Relaxed crystal structures

LuBiO3 (P3m1), relaxed in r2SCAN:
{"group": "P3m1", "cell": {"a": 3.695, "c": 5.952}, "sites": [["Bi", "1b", "1/3", "2/3", 0.26], ["Lu", "1c", "2/3", "1/3", 0.7608], ["O", "1a", 0, 0, 0.9697], ["O", "1b", "1/3", "2/3", 0.6456], ["O", "1c", "2/3", "1/3", 0.3792]]}
